Relaxed structures: P-3m1 TiTe2(0001) on F-43m BeTe(110)

13 cells of TiTe2(0001) on 7 of BeTe(110), with [5-4-10] along [1-11]; the film is strained by +0.4% and −2.5% in the plane and +1.3% along its normal. The learned potential PET-MAD placed the film on the substrate, for up to three pairs of terminations. DFT then relaxed up to 6 Å on each side of the interface, with the rest of the substrate held and the rest of the film rigid, and the same atoms of each slab alone.

The interface (70 Be, 122 Te and 26 Ti atoms), relaxed in r2SCAN+rVV10:
218
Lattice="-7.983 5.6448 0 -11.9745 -11.2897 0 0 0 44.8" pbc="T T F"
Te -11.969 -9.989 6.527
Te -15.961 -4.344 6.527
Te -11.969 -4.344 6.527
Te -7.978 -4.344 6.527
Te -11.969 1.301 6.527
Te -7.978 1.301 6.527
Te -3.986 1.301 6.527
Be -13.965 -8.877 7.168
Be -9.974 -8.877 7.168
Be -13.965 -3.232 7.168
Be -9.974 -3.232 7.168
Be -5.982 -3.232 7.168
Be -9.974 2.413 7.168
Be -5.982 2.413 7.168
Be -11.972 -11.277 8.609
Be -15.964 -5.632 8.609
Be -11.972 -5.632 8.609
Be -7.981 -5.632 8.609
Be -11.972 0.013 8.609
Be -7.981 0.013 8.609
Be -3.989 0.013 8.609
Te -17.959 -7.053 8.691
Te -13.968 -7.053 8.691
Te -9.976 -7.053 8.691
Te -13.968 -1.408 8.691
Te -9.976 -1.408 8.691
Te -5.985 -1.408 8.691
Te -1.993 -1.408 8.691
Te -11.973 -9.89 10.656
Be -13.968 -8.478 10.682
Be -9.977 -8.478 10.682
Te -15.964 -4.246 10.656
Te -11.973 -4.246 10.656
Te -7.981 -4.246 10.656
Be -13.968 -2.833 10.682
Be -9.977 -2.833 10.682
Be -5.985 -2.833 10.682
Te -11.973 1.399 10.656
Te -7.981 1.399 10.656
Te -3.99 1.399 10.656
Be -9.977 2.812 10.682
Be -5.985 2.812 10.682
Te -13.97 -7.056 12.652
Te -9.979 -7.056 12.652
Be -15.966 -5.645 12.652
Be -11.975 -5.645 12.652
Be -7.983 -5.645 12.652
Te -13.97 -1.411 12.652
Te -9.979 -1.411 12.652
Te -5.987 -1.411 12.652
Te -1.996 -1.411 12.652
Be -11.975 0 12.652
Be -7.983 0 12.652
Be -3.992 0 12.652
Be 0 0 12.652
Te -5.987 4.234 12.652
Te -11.975 -9.879 14.648
Be -13.97 -8.467 14.648
Be -9.979 -8.467 14.648
Te -15.966 -4.234 14.648
Te -11.975 -4.234 14.648
Te -7.983 -4.234 14.648
Be -13.97 -2.822 14.648
Be -9.979 -2.822 14.648
Be -5.987 -2.822 14.648
Te -11.975 1.411 14.648
Te -7.983 1.411 14.648
Te -3.992 1.411 14.648
Be -9.979 2.822 14.648
Be -5.987 2.822 14.648
Te -13.97 -7.056 16.644
Te -9.979 -7.056 16.644
Be -15.966 -5.645 16.644
Be -11.975 -5.645 16.644
Be -7.983 -5.645 16.644
Te -13.97 -1.411 16.644
Te -9.979 -1.411 16.644
Te -5.987 -1.411 16.644
Te -1.996 -1.411 16.644
Be -11.975 0 16.644
Be -7.983 0 16.644
Be -3.992 0 16.644
Be 0 0 16.644
Te -5.987 4.234 16.644
Te -11.975 -9.879 18.64
Be -13.97 -8.467 18.64
Be -9.979 -8.467 18.64
Te -15.966 -4.234 18.64
Te -11.975 -4.234 18.64
Te -7.983 -4.234 18.64
Be -13.97 -2.822 18.64
Be -9.979 -2.822 18.64
Be -5.987 -2.822 18.64
Te -11.975 1.411 18.64
Te -7.983 1.411 18.64
Te -3.992 1.411 18.64
Be -9.979 2.822 18.64
Be -5.987 2.822 18.64
Te -13.97 -7.066 20.638
Te -9.979 -7.068 20.638
Be -15.965 -5.651 20.616
Be -11.973 -5.652 20.616
Be -7.983 -5.653 20.614
Te -13.97 -1.423 20.637
Te -9.979 -1.423 20.635
Te -5.987 -1.42 20.634
Te -1.996 -1.419 20.635
Be -11.975 -0.009 20.612
Be -7.984 -0.009 20.612
Be -3.992 -0.007 20.613
Te -5.987 4.225 20.637
Be -7.983 5.639 20.616
Te -11.979 -9.872 22.616
Te -15.967 -4.224 22.616
Te -11.972 -4.221 22.613
Te -7.979 -4.219 22.607
Te -11.973 1.424 22.603
Te -7.985 1.422 22.604
Te -3.996 1.419 22.61
Be -13.977 -8.463 22.665
Be -9.982 -8.462 22.668
Be -13.969 -2.813 22.669
Be -9.975 -2.811 22.667
Be -5.985 -2.811 22.662
Be -9.981 2.831 22.66
Be -5.993 2.828 22.662
Be -7.969 -6.016 24.147
Be -11.955 -0.372 24.142
Be -7.971 -0.379 24.139
Be -3.992 -0.387 24.143
Be -15.977 -6.029 24.154
Be -11.974 -6.021 24.153
Be -7.993 5.255 24.151
Te -13.975 -7.158 24.735
Te -9.968 -7.148 24.732
Te -13.949 -1.5 24.734
Te -9.961 -1.508 24.738
Te -5.984 -1.518 24.74
Te -2.005 -1.527 24.741
Te -6 4.119 24.739
Te -14.513 -9.162 28.202
Te -10.841 -8.726 28.226
Te -16.645 -6.09 28.229
Te -12.973 -5.657 28.229
Te -9.302 -5.228 28.214
Te -5.623 -4.801 28.192
Te -15.156 -2.643 28.237
Te -11.476 -2.202 28.231
Te -7.779 -1.762 28.22
Te -4.072 -1.321 28.215
Te -9.916 1.27 28.176
Te -6.223 1.697 28.181
Te -8.355 4.763 28.22
Ti -12.793 -7.841 29.937
Ti -9.119 -7.399 29.947
Ti -7.569 -3.918 29.936
Ti -3.883 -3.492 29.915
Ti -13.423 -1.317 29.943
Ti -9.736 -0.884 29.931
Ti -6.039 -0.456 29.929
Ti -2.342 -0.026 29.941
Ti -8.177 2.579 29.908
Ti -4.494 3.009 29.919
Ti -18.611 -5.233 29.959
Ti -14.93 -4.792 29.967
Ti -11.25 -4.352 29.958
Te -5.835 -2.618 31.64
Te -11.683 -0.003 31.644
Te -7.995 0.423 31.638
Te -4.308 0.85 31.644
Te -10.133 3.447 31.633
Te -6.452 3.874 31.639
Te -12.597 -10.005 31.659
Te -14.749 -6.976 31.651
Te -11.07 -6.528 31.658
Te -7.387 -6.082 31.654
Te -16.895 -3.918 31.67
Te -13.21 -3.476 31.668
Te -9.523 -3.041 31.655
Te -14.573 -9.101 34.939
Te -10.888 -8.667 34.939
Te -16.722 -6.062 34.939
Te -13.038 -5.628 34.939
Te -9.353 -5.193 34.939
Te -5.669 -4.759 34.939
Te -15.187 -2.588 34.939
Te -11.502 -2.154 34.939
Te -7.818 -1.72 34.939
Te -4.133 -1.285 34.939
Te -9.967 1.32 34.939
Te -6.283 1.754 34.939
Te -8.432 4.794 34.939
Ti -12.841 -7.784 36.66
Ti -9.157 -7.35 36.66
Ti -18.675 -5.179 36.66
Ti -14.991 -4.744 36.66
Ti -11.306 -4.31 36.66
Ti -7.622 -3.876 36.66
Ti -3.937 -3.442 36.66
Ti -13.455 -1.271 36.66
Ti -9.771 -0.836 36.66
Ti -6.087 -0.402 36.66
Ti -2.402 0.032 36.66
Ti -8.236 2.637 36.66
Ti -4.551 3.071 36.66
Te -12.652 -9.954 38.39
Te -14.801 -6.914 38.39
Te -11.116 -6.48 38.39
Te -7.432 -6.046 38.39
Te -16.95 -3.875 38.39
Te -13.265 -3.44 38.39
Te -9.581 -3.006 38.39
Te -5.897 -2.572 38.39
Te -11.73 0.033 38.39
Te -8.046 0.467 38.39
Te -4.361 0.902 38.39
Te -10.195 3.507 38.39
Te -6.511 3.941 38.39

The strained slab of P-3m1 TiTe2(0001) alone (52 Te and 26 Ti atoms), relaxed in r2SCAN+rVV10:
78
Lattice="-7.983 5.6448 0 -11.9745 -11.2897 0 0 0 24" pbc="T T F"
Te -14.517 -9.144 6.927
Te -10.832 -8.71 6.928
Te -16.666 -6.105 6.927
Te -12.981 -5.67 6.928
Te -9.296 -5.236 6.928
Te -5.612 -4.801 6.927
Te -15.13 -2.631 6.928
Te -11.446 -2.196 6.927
Te -7.761 -1.762 6.927
Te -4.077 -1.327 6.926
Te -9.911 1.278 6.927
Te -6.227 1.712 6.927
Te -8.376 4.751 6.927
Ti -12.788 -7.834 8.656
Ti -9.103 -7.4 8.656
Ti -18.62 -5.229 8.657
Ti -14.936 -4.795 8.656
Ti -11.252 -4.36 8.657
Ti -7.567 -3.926 8.656
Ti -3.882 -3.491 8.656
Ti -13.4 -1.32 8.656
Ti -9.716 -0.886 8.656
Ti -6.032 -0.452 8.656
Ti -2.348 -0.018 8.656
Ti -8.181 2.588 8.656
Ti -4.496 3.021 8.656
Te -12.594 -10 10.366
Te -14.744 -6.96 10.366
Te -11.059 -6.526 10.365
Te -7.375 -6.092 10.365
Te -16.893 -3.921 10.366
Te -13.208 -3.487 10.365
Te -9.523 -3.052 10.365
Te -5.839 -2.618 10.365
Te -11.673 -0.012 10.365
Te -7.988 0.422 10.365
Te -4.304 0.856 10.366
Te -10.137 3.461 10.366
Te -6.454 3.895 10.366
Te -14.559 -9.106 13.596
Te -10.874 -8.672 13.596
Te -16.708 -6.067 13.596
Te -13.023 -5.633 13.596
Te -9.339 -5.198 13.596
Te -5.655 -4.764 13.596
Te -15.173 -2.593 13.596
Te -11.488 -2.159 13.596
Te -7.804 -1.725 13.596
Te -4.119 -1.291 13.596
Te -9.953 1.315 13.596
Te -6.269 1.749 13.596
Te -8.418 4.789 13.596
Ti -12.827 -7.789 15.317
Ti -9.143 -7.355 15.317
Ti -18.661 -5.184 15.317
Ti -14.976 -4.75 15.317
Ti -11.292 -4.315 15.317
Ti -7.608 -3.881 15.317
Ti -3.923 -3.447 15.317
Ti -13.441 -1.276 15.317
Ti -9.757 -0.842 15.317
Ti -6.072 -0.407 15.317
Ti -2.388 0.027 15.317
Ti -8.222 2.632 15.317
Ti -4.537 3.066 15.317
Te -12.637 -9.959 17.047
Te -14.787 -6.919 17.047
Te -11.102 -6.485 17.047
Te -7.418 -6.051 17.047
Te -16.936 -3.88 17.047
Te -13.251 -3.446 17.047
Te -9.567 -3.011 17.047
Te -5.883 -2.577 17.047
Te -11.716 0.028 17.047
Te -8.032 0.462 17.047
Te -4.347 0.897 17.047
Te -10.181 3.502 17.047
Te -6.497 3.936 17.047
